Relaxed surfaces of Nb5WOs2 (P3121)

Miller indices refer to the conventional cell with roughly a = 7.2 Å, c = 8.9 Å. A slab's termination, or an adsorbate's site, needn't be the most stable one. Unless it was free, the lattice is the bulk crystal's, which may come from another functional.

A (10-11) slab (30 Nb, 12 Os and 6 W atoms), relaxed in r2SCAN with the first 24 atoms held:
48
Lattice="7.2401 0 0 3.6201 10.8611 0 0 0 23.7612" pbc="T T F"
W 0.6 1.208 9.957
Nb 4.227 4.833 9.962
Nb 7.847 8.443 9.951
Nb 5.126 0.307 11.243
Os 6.043 2.994 11.25
Nb 1.508 3.915 11.235
Nb 6.936 5.74 11.229
Os 2.43 6.641 11.212
W 5.13 7.545 11.235
Nb 3.329 9.355 11.234
Os 6.007 10.251 11.227
Nb 3.308 2.102 11.251
Nb 0.596 1.212 12.51
Nb 4.244 4.828 12.517
Nb 7.836 8.445 12.523
Nb 3.329 0.302 13.799
W 5.13 2.112 13.799
Os 2.43 3.016 13.821
Nb 6.936 3.917 13.805
Nb 8.748 5.741 13.798
Os 6.043 6.663 13.783
Nb 3.308 7.554 13.782
Nb 5.126 9.349 13.791
Os 9.627 10.267 13.806
Nb 0.61 1.218 7.522
Nb 4.031 4.747 7.512
Nb 7.759 8.189 7.509
Nb 3.313 0.288 8.703
Nb 5.131 2.111 8.731
Os 2.373 3.02 8.687
Nb 6.944 3.935 8.69
Os 6.039 6.609 8.715
Nb 3.327 7.543 8.725
Nb 5.13 9.351 8.741
Os 9.679 10.272 8.717
W 8.78 5.748 8.794
W 7.849 8.439 15.247
Nb 0.622 1.179 15.329
Nb 4.259 4.821 15.323
Os 6.057 3.017 16.135
W 1.488 3.946 16.087
Os 6.09 10.2 16.149
Nb 5.082 0.324 16.243
Os 2.338 6.673 16.151
Nb 5.13 7.597 16.243
Nb 3.326 2.129 16.311
Nb 6.99 5.742 16.314
Nb 3.287 9.297 16.271

A (10-11) slab (60 Nb, 24 Os and 12 W atoms), relaxed in r2SCAN:
96
Lattice="7.2401 0 0 0 21.7221 0 0 0 25.0331" pbc="T T F"
Nb 0.465 0.993 7.495
Nb 4.171 19.066 7.514
Nb 0.598 15.751 7.558
Nb 3.326 0.261 8.711
Nb 5.138 2.06 8.732
Nb 6.987 3.875 8.702
Nb 3.301 7.547 8.72
Nb 3.365 14.784 8.728
Os 2.434 17.438 8.718
Os 6.038 21.071 8.695
Os 2.318 2.933 8.807
Nb 5.079 9.343 8.793
Nb 6.884 11.27 8.78
Nb 1.484 13.002 8.785
Nb 6.945 18.371 8.759
Nb 1.525 20.173 8.76
W 1.497 5.677 8.929
Os 6.082 6.649 8.885
Os 2.46 10.34 8.904
Os 6.051 13.948 8.867
W 5.149 16.599 8.855
Nb 4.281 4.854 9.635
Nb 0.614 8.483 9.755
W 4.179 12.078 9.824
W 0.626 1.201 9.914
Nb 4.226 19.288 9.945
Nb 0.623 15.677 10.019
Nb 3.345 2.117 11.223
Os 6.065 3.003 11.209
Nb 6.913 5.742 11.235
Os 2.452 6.651 11.185
W 5.115 7.551 11.232
Os 6.002 10.258 11.196
Nb 6.967 20.209 11.246
Os 2.414 21.112 11.235
Nb 5.146 0.311 11.254
Nb 1.541 3.92 11.256
Nb 3.308 9.36 11.253
Nb 1.487 11.163 11.279
Nb 6.912 12.952 11.316
Os 2.408 13.849 11.255
Nb 5.117 14.755 11.286
Nb 3.308 16.588 11.267
Os 6.065 17.498 11.256
W 1.513 18.403 11.274
Nb 4.249 4.825 12.435
Nb 0.632 1.214 12.508
Nb 0.57 8.441 12.506
Nb 4.19 12.076 12.527
Nb 4.252 19.304 12.525
Nb 0.629 15.692 12.598
Nb 1.497 5.763 13.747
Nb 3.292 7.565 13.717
Nb 3.347 0.308 13.787
W 5.133 2.115 13.759
Os 2.445 3.019 13.777
Nb 6.929 3.929 13.766
Os 6.028 6.669 13.778
Nb 5.107 9.355 13.754
Os 2.382 10.259 13.837
Nb 6.928 11.158 13.781
W 1.495 12.967 13.802
Os 6.072 13.867 13.848
Nb 3.293 14.775 13.798
Nb 5.161 16.597 13.777
Os 2.445 17.515 13.824
Nb 6.966 18.401 13.81
Nb 1.525 20.207 13.779
Os 6.034 21.127 13.798
Nb 4.243 4.841 15.014
Nb 0.606 1.23 15.089
W 4.246 19.317 15.119
W 0.559 8.44 15.209
Nb 4.234 12.035 15.278
Nb 0.661 15.663 15.398
Os 6.08 10.177 16.129
Os 2.462 13.868 16.148
W 5.117 14.841 16.104
W 1.529 3.919 16.178
Os 2.431 6.569 16.166
Nb 5.104 7.516 16.248
Nb 1.459 11.175 16.24
Os 5.938 17.584 16.226
Nb 5.145 0.345 16.273
Nb 3.325 2.147 16.274
Os 6.054 3.08 16.315
Nb 6.985 5.734 16.305
Nb 3.264 9.248 16.253
Nb 6.921 12.971 16.313
Nb 3.367 16.643 16.331
Nb 1.518 18.458 16.301
Nb 6.946 20.257 16.322
Os 2.418 21.169 16.338
Nb 0.551 1.452 17.52
Nb 4.218 4.766 17.475
Nb 4.085 19.525 17.538

A (0001) slab (30 Nb, 12 Os and 6 W atoms), relaxed in r2SCAN with the first 24 atoms held:
48
Lattice="7.2401 0 0 -3.6201 6.2702 0 0 0 31.7728" pbc="T T F"
Nb -0.312 0.541 11.831
Nb 4.216 2.082 11.832
Nb -0.291 3.66 11.83
Os 2.387 4.184 12.558
W 4.22 0 13.309
Nb 1.505 1.57 13.302
Nb -2.115 4.7 13.316
Os 6.007 2.086 14.06
Nb 3.329 2.61 14.788
Nb 0.596 4.188 14.787
Nb 3.308 5.729 14.787
Os -1.197 6.245 15.514
Nb 5.128 0.519 16.258
Nb 0.607 2.089 16.273
W -2.11 3.655 16.265
Os 2.43 4.159 17.017
Nb 0.624 0 17.744
Nb 3.316 1.578 17.744
Nb -0.305 4.692 17.743
Os -1.19 2.111 18.471
W 1.51 2.615 19.222
Nb 4.227 4.182 19.214
Nb 1.508 5.751 19.229
Os 2.423 0.025 19.973
Nb 5.47 0.403 7.495
Nb 0.62 2.458 7.489
W 4.907 3.371 7.708
Os 2.433 4.172 8.237
Nb 0.616 0.11 8.846
Nb 3.346 1.528 8.832
Nb -0.372 4.669 8.883
Os -1.179 2.079 9.661
W 1.511 2.598 10.361
Nb 4.221 4.211 10.369
Nb 1.486 5.757 10.363
Os 2.423 0.019 11.087
Nb -0.268 0.553 20.687
Nb 4.208 2.049 20.691
Nb -0.312 3.685 20.694
Os 2.392 4.183 21.445
Nb 1.616 1.63 22.207
Nb -2.251 4.778 22.231
W 0.605 6.127 22.203
Os 6.024 2.093 22.73
Nb 3.647 2.552 23.63
Nb 0.412 3.942 23.64
Nb 3.067 6.044 23.642
Os -1.161 6.254 24.007

A (10-10) slab (30 Nb, 12 Os and 6 W atoms), relaxed in r2SCAN with the first 16 atoms held:
48
Lattice="7.2401 0 0 0 8.8684 0 0 0 26.2912" pbc="T T F"
W 1.51 2.956 11.586
Nb 3.329 7.391 11.591
Nb 0.607 0.007 12.112
Os 6.05 2.205 12.09
Nb 4.216 4.435 12.119
Os 6.007 6.663 12.115
Nb 3.316 1.479 12.623
Nb 1.505 5.905 12.631
Nb 6.928 4.434 13.66
Nb 5.128 8.861 13.682
Nb 0.624 1.478 14.201
Os 2.423 3.707 14.176
W 4.22 5.912 14.201
Os 2.423 8.117 14.226
Nb 5.128 2.963 14.72
Nb 6.928 7.39 14.742
Nb 1.244 0.033 7.538
Nb 3.424 4.554 7.57
Nb 4.295 1.286 7.893
W 0.53 5.761 8.029
Os 5.986 3.751 8.165
Os 6.083 8.087 8.186
Nb 1.622 3.013 8.46
Nb 3.145 7.466 8.469
Nb 6.973 1.542 9.493
Nb 5.062 5.991 9.468
Os 2.419 0.738 10.032
Nb 4.23 2.895 10.004
Os 2.396 5.146 10.055
Nb 0.596 7.334 10.05
W 5.138 0.028 10.563
Nb 6.928 4.447 10.569
Nb 3.298 1.436 15.747
Nb 1.521 5.901 15.776
Os 6.042 0.734 16.302
Nb 0.596 3.017 16.294
Os 6.008 5.186 16.281
Nb 4.217 7.431 16.301
Nb 3.36 4.341 16.83
W 1.462 8.817 16.819
W 5.301 2.829 17.769
Nb 6.814 7.373 17.849
Os 2.393 2.226 18.141
Os 2.44 6.722 18.13
Nb 0.684 4.602 18.434
Nb 4.141 0.25 18.457
Nb 4.911 5.662 18.684
Nb 7.172 1.414 18.783

A (01-11) slab (30 Nb, 12 Os and 6 W atoms), relaxed in r2SCAN with the first 20 atoms held:
48
Lattice="7.2401 0 0 -3.6201 10.8611 0 0 0 24.5968" pbc="T T F"
W 1.51 1.51 10.379
Os 2.43 4.202 10.366
Nb 3.308 6.928 10.362
Nb 0.596 10.856 10.797
Nb -0.305 3.916 11.221
Os -1.197 6.633 11.203
Nb -2.115 9.359 11.228
Nb 4.227 2.42 11.654
Nb -0.291 0.907 12.085
Nb 1.508 6.339 12.076
Os 2.387 9.038 12.087
Nb 4.244 4.827 12.51
Os 2.387 0.615 12.932
Nb 1.508 3.314 12.943
Nb -0.291 8.746 12.935
Nb 4.227 7.234 13.366
Nb 5.126 0.294 13.792
Os 6.043 3.021 13.817
Nb -0.305 5.737 13.799
Nb -3.024 9.659 14.222
Nb 0.682 0.899 7.687
Nb 3.142 5.194 7.925
Nb 1.152 10.382 7.889
Os 2.494 7.827 8.179
Nb 0.637 3.415 8.314
Nb -1.962 7.754 8.597
Nb 3.499 2.249 8.659
Os -1.192 10.302 8.843
Nb 0.542 5.907 9.148
Os 6.001 1.832 9.502
Nb 3.208 9.958 9.513
W 5.064 4.592 9.57
W 0.562 8.376 9.966
Nb 3.388 2.685 14.661
Os 2.402 5.438 14.662
W 1.57 8.12 14.666
W 0.618 1.286 15.051
Os -1.267 7.816 15.439
W 5.063 5.032 15.459
Nb -0.375 10.481 15.532
Nb 0.544 3.754 15.885
Os 2.495 10.227 16.118
Nb 5.314 1.886 16.445
Nb 3.543 7.405 16.355
Nb 0.596 6.457 16.58
Os 2.522 1.818 16.827
Nb 3.099 4.457 17.052
Nb -2.454 10.132 17.108

A (10-12) slab (45 Nb, 18 Os and 9 W atoms), relaxed in r2SCAN:
72
Lattice="7.2401 0 0 0 15.3593 0 0 0 25.6499" pbc="T T F"
Os 2.319 2.329 7.756
Nb 6.517 2.833 7.912
Nb 0.804 0.021 7.997
Nb 0.203 7.553 8.031
Nb 1.826 10.531 7.962
Nb 1.271 4.575 8.402
Nb 7.135 12.346 8.382
Os 5.935 5.537 8.741
Os 2.476 13.272 8.732
Nb 3.231 6.351 8.936
W 4.139 3.522 9.134
Nb 4.306 11.216 9.086
W 5.299 13.993 9.072
Nb 3.47 0.431 9.45
W 5.05 8.049 9.637
Os 6.042 1.262 9.799
Os 2.439 8.951 9.774
Nb 6.903 9.796 10.029
Nb 1.53 2.095 10.132
Nb 0.601 6.852 10.377
Nb 0.68 14.54 10.401
Nb 1.545 11.509 10.745
Nb 6.919 3.81 10.788
Os 2.397 4.681 11.041
Os 6.114 12.386 11.013
Nb 5.106 5.523 11.344
Nb 3.349 13.233 11.324
Nb 4.204 2.565 11.63
Nb 4.247 10.285 11.585
Nb 3.315 7.262 11.918
Nb 5.154 14.922 11.942
Os 2.441 0.431 12.225
Os 6.047 8.128 12.177
W 1.504 8.967 12.504
Nb 6.969 1.273 12.563
Nb 0.639 5.974 12.825
W 0.64 13.654 12.825
W 1.504 2.981 13.146
Nb 6.969 10.674 13.087
Os 2.441 11.517 13.425
Os 6.047 3.82 13.473
Nb 3.315 4.686 13.732
Nb 5.154 12.385 13.708
Nb 4.204 9.383 14.02
Nb 4.247 1.663 14.065
Nb 5.106 6.424 14.306
Nb 3.349 14.074 14.326
Os 2.397 7.267 14.609
Os 6.114 14.921 14.637
Nb 1.545 0.439 14.905
Nb 6.919 8.138 14.862
Nb 0.68 12.767 15.249
Nb 0.601 5.096 15.273
Nb 1.53 9.853 15.518
Nb 6.903 2.152 15.621
Os 2.439 2.997 15.876
Os 6.042 10.686 15.851
W 5.05 3.899 16.013
Nb 3.47 11.516 16.2
W 4.139 8.426 16.516
Nb 4.306 0.732 16.564
W 5.299 13.314 16.578
Nb 3.231 5.597 16.714
Os 5.935 6.411 16.909
Os 2.476 14.035 16.918
Nb 1.271 7.373 17.248
Nb 7.135 14.962 17.268
Nb 0.203 4.395 17.619
Nb 1.826 1.417 17.688
Nb 6.517 9.115 17.738
Nb 0.804 11.927 17.653
Os 2.319 9.619 17.894

A (10-14) slab (75 Nb, 30 Os and 15 W atoms), relaxed in r2SCAN:
120
Lattice="7.2401 0 0 0 26.6023 0 0 0 24.2011" pbc="T T F"
Nb 7.222 1.796 7.531
Nb 7.172 10.861 7.513
Nb 7.159 19.647 7.53
Nb 4.861 15.104 7.587
Nb 4.949 23.977 7.584
Nb 4.087 0.64 7.844
W 4.992 6.264 7.788
Nb 4.198 9.706 7.831
Nb 0.695 5.09 7.859
Nb 0.712 14.011 7.868
Nb 4.116 18.344 7.885
W 0.67 22.815 8.034
Os 2.35 2.678 8.134
Os 2.404 11.684 8.144
Os 2.455 7.129 8.192
Os 2.471 16.076 8.167
Os 2.323 20.503 8.151
Os 2.419 24.901 8.163
Nb 5.265 3.318 8.406
Nb 6.826 7.89 8.445
Nb 6.759 16.674 8.459
Nb 5.271 21.076 8.463
Nb 6.82 25.542 8.459
W 5.311 12.241 8.554
Nb 3.345 4.821 9.436
W 1.456 0.409 9.479
Nb 1.482 9.346 9.472
Nb 3.375 13.747 9.51
Nb 1.428 18.165 9.48
Nb 3.363 22.57 9.463
Nb 4.217 7.99 9.948
Os 6.034 1.219 10.014
Nb 0.595 3.518 9.976
Os 6.043 5.673 10.002
Os 6.064 10.135 10.023
Nb 0.601 12.393 10.025
Os 6.017 14.565 10.037
W 4.231 16.831 10.014
Os 5.997 18.975 10.026
Nb 0.58 21.243 10.036
Os 6.012 23.384 10.035
Nb 4.221 25.674 9.988
Nb 3.297 1.923 10.543
W 1.526 6.367 10.519
Nb 3.301 19.672 10.546
Nb 3.295 10.846 10.555
Nb 1.524 15.262 10.573
Nb 1.518 24.113 10.553
Nb 5.119 3.443 11.567
Nb 6.961 7.876 11.557
Nb 5.132 12.322 11.609
Nb 6.932 16.74 11.613
W 5.105 21.175 11.591
Nb 6.92 25.631 11.575
Nb 0.593 1.973 12.076
Os 2.423 4.207 12.087
Nb 4.219 6.389 12.081
Os 2.393 8.622 12.063
W 0.599 10.839 12.101
Os 2.393 13.055 12.138
Nb 4.219 15.288 12.12
Os 2.423 17.471 12.114
Nb 0.593 19.704 12.125
Os 2.421 21.914 12.119
Nb 4.239 24.14 12.101
Os 2.421 26.366 12.082
W 5.105 0.502 12.61
Nb 6.932 4.937 12.588
Nb 5.132 9.356 12.593
Nb 6.961 13.802 12.644
Nb 5.119 18.235 12.634
Nb 6.92 22.649 12.626
Nb 1.524 6.415 13.629
Nb 3.295 10.832 13.646
Nb 1.518 24.167 13.648
Nb 3.301 2.005 13.655
W 1.526 15.311 13.682
Nb 3.297 19.754 13.658
Nb 0.58 0.434 14.165
Os 5.997 2.703 14.175
W 4.231 4.847 14.187
Os 6.017 7.112 14.164
Nb 0.601 9.285 14.176
Os 6.064 11.543 14.178
Os 6.043 16.005 14.199
Nb 0.595 18.159 14.225
Os 6.034 20.459 14.187
Nb 4.221 22.606 14.213
Os 6.012 24.896 14.166
Nb 4.217 13.688 14.253
Nb 1.428 3.513 14.721
Nb 3.375 7.931 14.691
Nb 1.482 12.331 14.729
W 1.456 21.268 14.722
Nb 3.363 25.71 14.738
Nb 3.345 16.856 14.765
W 5.311 9.437 15.647
Nb 5.271 0.601 15.738
Nb 6.759 5.004 15.742
Nb 6.82 22.738 15.742
Nb 6.826 13.788 15.756
Nb 5.265 18.36 15.795
Os 2.471 5.602 16.034
Os 2.455 14.548 16.009
Os 2.419 23.379 16.038
Os 2.323 1.174 16.05
Os 2.404 9.994 16.057
Os 2.35 19 16.067
W 0.67 25.465 16.167
Nb 4.116 3.334 16.316
Nb 0.712 7.667 16.333
Nb 0.695 16.588 16.342
Nb 4.198 11.972 16.37
W 4.992 15.413 16.413
Nb 4.087 21.037 16.358
Nb 4.861 6.574 16.614
Nb 4.949 24.303 16.617
Nb 7.159 2.031 16.671
Nb 7.172 10.817 16.688
Nb 7.222 19.882 16.67

A (11-21) slab (60 Nb, 24 Os and 12 W atoms), relaxed in r2SCAN with the first 34 atoms held:
96
Lattice="11.4485 0 0 4.5803 10.4923 0 0 0 27.8586" pbc="T T F"
Os 10.088 6.633 11.565
Nb 7.823 2.632 11.833
Nb 0.948 1.267 12.109
Os 2.092 3.893 12.138
Nb 4.97 3.873 12.121
Nb 10.682 3.873 12.129
W 3.246 6.493 12.12
W 7.825 5.122 12.395
Os 5.531 1.097 12.688
Nb 7.83 7.614 12.949
Nb 10.119 1.006 13.236
Nb 12.411 6.238 13.234
Nb 4.959 8.864 13.23
Nb 10.681 8.878 13.233
Os 13.568 8.852 13.25
Nb 7.828 10.122 13.521
Os 5.536 6.117 13.765
Nb 3.238 2.12 14.093
Nb 6.12 3.36 14.343
Os 8.985 3.388 14.333
Nb 10.107 5.996 14.35
Nb 7.821 0.745 14.362
W 11.829 3.375 14.354
Nb 3.239 4.617 14.633
Os 0.929 0.638 14.916
Nb 3.244 7.129 15.184
W 5.535 0.498 15.472
Nb 7.818 5.764 15.461
Nb 6.103 8.37 15.48
Os 8.962 8.39 15.49
Nb 11.839 8.37 15.472
W 14.695 9.619 15.747
Os 12.401 5.594 16.039
Nb 10.12 1.619 16.301
Nb 5.522 3.347 7.627
Nb 8.235 4.738 7.666
Nb 10.336 2.348 7.777
W 2.288 4.749 7.807
Os 11.14 4.866 7.847
Nb 12.746 7.395 7.772
Nb 5.505 5.925 8.031
Os 3.164 2.269 8.414
Nb 5.525 8.534 8.579
Nb 10.305 7.243 8.725
Nb 8.387 10.017 8.681
Nb 14.031 9.99 8.691
W 7.968 2.046 8.809
Os 11.291 9.852 8.918
W 0.952 0.524 9.187
Os 3.258 7.099 9.321
Nb 12.386 3.045 9.662
Nb 7.898 7.051 9.769
Nb 5.614 1.716 9.86
Nb 3.758 4.4 9.892
Nb 9.453 4.376 9.892
Os 6.666 4.365 9.959
Nb 12.378 5.609 10.225
Os 10.108 1.608 10.439
Nb 12.417 8.132 10.744
W 9.509 9.392 10.946
Nb 3.275 1.476 11.014
Nb 5.574 6.736 11.019
Os 6.702 9.358 10.965
Nb 15.253 9.353 10.969
Nb 7.83 0.106 11.309
Nb 3.221 0.278 16.583
Os 4.4 2.848 16.581
Nb 7.274 2.843 16.598
Nb 1.542 2.869 16.612
Nb 5.527 5.524 16.552
Nb 10.095 4.12 16.853
Os 7.844 0.116 17.143
Nb 10.124 6.646 17.406
Nb 0.862 0.026 17.739
Nb 3.179 5.207 17.719
W 7.314 7.84 17.702
Nb 13.065 7.812 17.685
Os 4.434 7.879 17.674
Nb 10.132 9.198 17.936
Os 7.853 5.135 18.312
Nb 5.495 1.232 18.528
Os 11.214 2.443 18.703
W 12.254 4.964 18.812
Nb 14.574 10.165 18.829
Nb 8.434 2.271 18.867
W 5.521 3.805 18.861
Nb 2.629 2.32 19.025
Os 7.832 9.992 19.176
Nb 5.637 6.275 19.584
Os 11.402 7.248 19.727
Nb 9.889 4.776 19.824
Nb 12.175 9.749 19.823
Nb 8.624 7.507 19.897
Nb 14.188 7.163 19.984
Nb 5.668 8.822 20.018
Os 3.363 4.64 20.128

A (01-12) slab (45 Nb, 18 Os and 9 W atoms), relaxed in r2SCAN with the first 24 atoms held:
72
Lattice="7.2401 0 0 0 15.3593 0 0 0 24.7515" pbc="T T F"
Nb 6.949 2.136 11.022
Nb 1.508 4.692 11.029
Nb 6.936 7.261 11.028
W 1.51 9.81 11.019
Nb 6.928 12.358 11.01
Nb 1.505 14.938 11.016
Os 2.387 2.143 11.918
Os 2.43 7.277 11.928
Os 6.05 9.788 11.924
Os 2.423 12.359 11.902
Os 6.007 14.922 11.934
Os 6.043 4.706 11.95
Nb 5.126 2.127 12.836
Nb 3.308 4.707 12.842
W 5.13 7.255 12.832
Nb 3.316 9.804 12.824
Nb 5.128 12.373 12.823
Nb 3.329 14.929 12.83
Nb 0.596 0.859 13.74
W 0.6 3.413 13.736
Nb 0.596 5.966 13.732
Nb 0.607 8.538 13.731
Nb 0.624 11.092 13.736
Nb 0.607 13.647 13.741
Nb 3.446 2.142 7.51
Nb 3.508 7.235 7.475
Nb 4.92 9.821 7.509
Nb 3.485 12.386 7.514
Nb 4.957 14.928 7.523
W 4.902 4.697 7.646
Os 5.873 2.161 8.435
Os 5.864 7.233 8.423
Os 2.565 4.654 8.46
Os 2.558 9.803 8.455
Os 5.851 12.386 8.468
Os 2.587 14.956 8.471
Nb 1.553 7.251 9.147
W 1.588 2.131 9.223
Nb 6.922 4.67 9.155
Nb 6.912 9.802 9.168
Nb 1.554 12.368 9.162
Nb 6.897 14.967 9.163
Nb 4.234 0.844 10.181
Nb 4.235 3.414 10.205
Nb 4.237 5.985 10.206
Nb 4.228 8.528 10.187
Nb 4.217 11.092 10.192
W 4.221 13.649 10.186
Nb 3.291 2.118 14.619
Nb 5.165 4.696 14.626
Nb 3.301 7.25 14.617
Nb 5.165 9.818 14.634
Nb 3.325 12.387 14.616
W 5.172 14.923 14.639
Os 6.099 2.101 15.59
Os 2.352 4.713 15.598
Os 6.102 7.218 15.607
Os 2.327 9.857 15.627
Os 2.352 14.938 15.596
Os 6.096 12.366 15.668
W 1.457 12.357 16.288
Nb 1.412 2.116 16.403
Nb 7.045 4.687 16.415
Nb 1.4 7.298 16.446
Nb 7.002 9.853 16.487
Nb 7.002 14.864 16.453
W 4.208 8.537 16.948
Nb 4.247 3.435 17.11
Nb 4.178 13.654 17.133
Nb 4.242 0.834 17.166
Nb 4.222 6.016 17.225
Nb 4.177 11.066 17.239

A (12-32) slab (75 Nb, 30 Os and 15 W atoms), relaxed in r2SCAN with the first 36 atoms held:
120
Lattice="11.4485 0 0 2.291 16.8249 0 0 0 24.2003" pbc="T T F"
W 8.204 1.483 10.534
W 3.624 2.881 10.531
Nb 1.331 7.082 10.535
Nb 8.202 8.487 10.54
Nb 5.923 12.696 10.53
Nb 12.791 14.104 10.533
Nb 3.619 0.549 11.57
Nb 10.487 1.954 11.575
Nb 8.212 6.162 11.597
Nb 3.628 7.562 11.587
Nb 12.786 11.752 11.574
Nb 8.212 13.145 11.572
Os 5.914 2.179 12.072
Os 2.465 4.967 12.084
Nb 5.329 4.996 12.089
W 11.069 4.983 12.103
Os 10.521 7.778 12.108
Nb 4.191 10.593 12.103
Os 7.068 10.577 12.124
Nb 9.927 10.595 12.111
Os 3.629 13.426 12.106
Nb 3.059 16.192 12.1
Nb 8.781 16.205 12.095
Os 11.62 16.221 12.111
Nb 1.343 2.414 12.62
Nb 8.21 3.822 12.623
W 5.914 8.025 12.624
W 1.335 9.424 12.621
Nb 10.49 13.625 12.625
Nb 5.912 15.03 12.63
Nb 8.206 1.47 13.664
Nb 3.632 2.863 13.663
Nb 1.33 7.092 13.66
Nb 8.198 8.497 13.665
Nb 5.922 12.704 13.687
Nb 12.787 14.105 13.677
Nb 3.687 10.193 7.539
Nb 8.286 15.651 7.548
Nb 3.411 16.684 7.54
Nb 10.576 4.476 7.56
Nb 5.734 5.661 7.575
Nb 10.321 11.292 7.567
Nb 7.744 2.907 7.874
Nb 2.145 3.043 7.88
Nb 12.326 8.605 7.856
Nb 5.458 14.159 7.885
Nb 11.284 14.235 7.851
W 6.657 8.682 8.012
Os 9.36 8.762 8.145
Os 5.989 11.427 8.138
Os 8.188 0.252 8.182
Os 4.822 3.145 8.187
Os 1.338 5.849 8.15
Os 2.573 14.283 8.156
Nb 3.476 0.431 8.448
Nb 3.667 7.747 8.446
Nb 10.549 2.083 8.473
Nb 8.084 6.088 8.456
W 12.653 11.702 8.525
W 8.266 13.323 8.534
Nb 5.842 1.015 9.484
Nb 3.618 5.285 9.479
Nb 10.438 6.621 9.465
Nb 8.191 10.889 9.462
Nb 3.574 12.214 9.481
Nb 12.784 16.5 9.48
Os 1.375 1.215 10.005
Nb 0.828 4.011 10.019
Nb 6.556 3.995 9.993
Os 9.387 4.036 10.037
Os 5.92 6.853 10.046
Nb 5.395 9.606 10.021
Nb 11.128 9.619 9.977
Os 2.493 9.657 10.033
Os 10.492 12.445 10.016
W 4.27 15.208 9.999
Nb 9.981 15.219 9.987
Os 7.05 15.259 10.001
Os 2.454 0.302 14.184
Nb 5.287 0.34 14.184
Nb 10.999 0.379 14.203
Os 10.501 3.142 14.161
Os 7.041 5.933 14.165
Nb 4.126 5.978 14.202
Nb 9.86 5.962 14.193
Os 3.614 8.737 14.166
Os 11.614 11.512 14.184
Nb 2.98 11.59 14.189
W 8.725 11.595 14.207
Os 8.216 14.333 14.208
Nb 10.573 8.948 14.724
Nb 5.924 10.315 14.717
W 3.7 14.584 14.717
W 10.504 15.896 14.708
Nb 5.971 3.318 14.755
Nb 1.38 4.676 14.763
Nb 5.876 7.911 15.743
Nb 1.481 9.481 15.734
Nb 10.452 13.494 15.736
Nb 6.063 15.104 15.743
Nb 1.321 2.247 15.801
Nb 8.325 3.882 15.782
Os 6.978 1.224 16.047
Os 8.214 9.734 16.045
Os 4.669 12.509 16.039
Os 12.734 15.357 16.037
Os 3.681 4.069 16.087
Os 11.582 6.785 16.073
W 4.075 1.372 16.184
Nb 7.493 12.519 16.319
Nb 1.869 12.706 16.321
Nb 9.701 1.244 16.356
W 5.886 5.501 16.444
Nb 2.83 6.887 16.359
Nb 8.676 7.073 16.374
W 10.713 4.314 16.461
Nb 3.815 10.039 16.638
Nb 10.389 11.054 16.641
Nb 3.587 16.568 16.637
Nb 8.497 15.658 16.658

A (02-21) slab (60 Nb, 24 Os and 12 W atoms), relaxed in r2SCAN with the first 36 atoms held:
96
Lattice="7.2401 0 0 -3.6201 18.8124 0 0 0 25.8871" pbc="T T F"
Nb 3.308 0.877 11.118
Nb -0.305 4.009 11.111
Nb 4.227 5.566 11.102
Nb -0.291 7.14 11.098
Nb 3.329 10.278 11.103
Nb 0.607 11.852 11.1
Nb 3.316 13.409 11.09
Nb -0.312 16.541 11.083
W -3.02 18.115 11.101
Os -1.233 9.767 11.839
Os 2.423 16.028 11.812
Os 2.43 3.502 11.855
Nb 0.596 1.39 12.571
W 5.13 2.961 12.581
W 1.51 6.095 12.576
Nb 4.216 7.667 12.585
Nb 1.505 9.224 12.579
Nb -2.112 12.361 12.584
Nb 0.624 13.934 12.578
Nb -2.112 15.508 12.573
Nb 1.505 18.645 12.578
Os 6.05 5.555 13.302
Os 2.423 11.841 13.345
Os -1.233 18.102 13.318
Nb 3.316 5.048 14.046
Nb -0.312 8.18 14.039
Nb 3.329 1.917 14.059
Nb 0.607 3.49 14.055
W 4.22 9.754 14.056
Nb -0.312 11.328 14.074
Nb 3.316 14.46 14.067
Nb 0.607 16.017 14.057
Nb 3.329 17.591 14.054
Os 6.007 1.405 14.795
Os 2.423 7.667 14.768
Os -1.19 13.953 14.811
Os 2.395 3.435 7.776
Os -1.222 9.784 7.791
Os 2.419 15.952 7.796
Nb 3.2 9.597 8.132
Nb 4.019 1.1 8.173
Nb -0.472 3.255 8.156
Nb 3.61 6.071 8.152
Nb -0.005 12.373 8.159
Nb 4.06 13.61 8.161
Nb -0.414 15.721 8.173
Nb -3.573 18.599 8.167
W 0.445 7.483 8.336
Os 6.047 5.595 9
Os 2.414 11.858 9.072
Os -1.219 18.086 9.069
Nb 1.406 1.97 9.606
Nb 4.225 3.372 9.602
Nb 1.603 5.089 9.574
Nb 5.006 8.255 9.579
Nb 0.595 9.664 9.604
W -1.992 11.391 9.595
W 1.397 14.518 9.602
Nb -3.03 15.908 9.607
Nb 1.631 17.646 9.585
Os 2.403 7.658 10.347
Os -1.199 13.914 10.324
Os 6.042 1.388 10.36
Nb 1.462 0.863 15.534
Nb 5.148 3.986 15.536
Nb 0.616 5.597 15.523
Nb 5.113 7.144 15.513
Nb 1.52 10.271 15.536
Nb 4.22 11.863 15.525
W 1.482 13.418 15.53
W -2.1 16.526 15.516
Nb 0.597 18.141 15.524
Os 2.422 3.46 16.232
Os -1.218 9.782 16.198
Os 2.425 16.019 16.233
W 4.202 1.516 16.996
Nb 3.259 6.049 17.023
Nb 0.609 7.744 17.047
Nb 3.397 9.18 17.002
Nb -0.383 12.338 17.014
Nb 4.229 14.04 17.012
Nb -0.236 15.45 16.999
Nb 3.214 18.616 17
Nb -0.27 2.876 17.127
Os 2.383 11.852 17.627
Os -1.183 18.083 17.589
Os 6.041 5.552 17.703
W 1.28 4.742 18.17
W 5.487 8.075 18.187
Nb 1.939 1.734 18.405
Nb 4.239 3.761 18.401
Nb 0.502 10.077 18.397
Nb 4.808 11.105 18.385
Nb 1.82 14.314 18.365
Nb -3.017 16.359 18.36
Nb 1.264 17.418 18.355
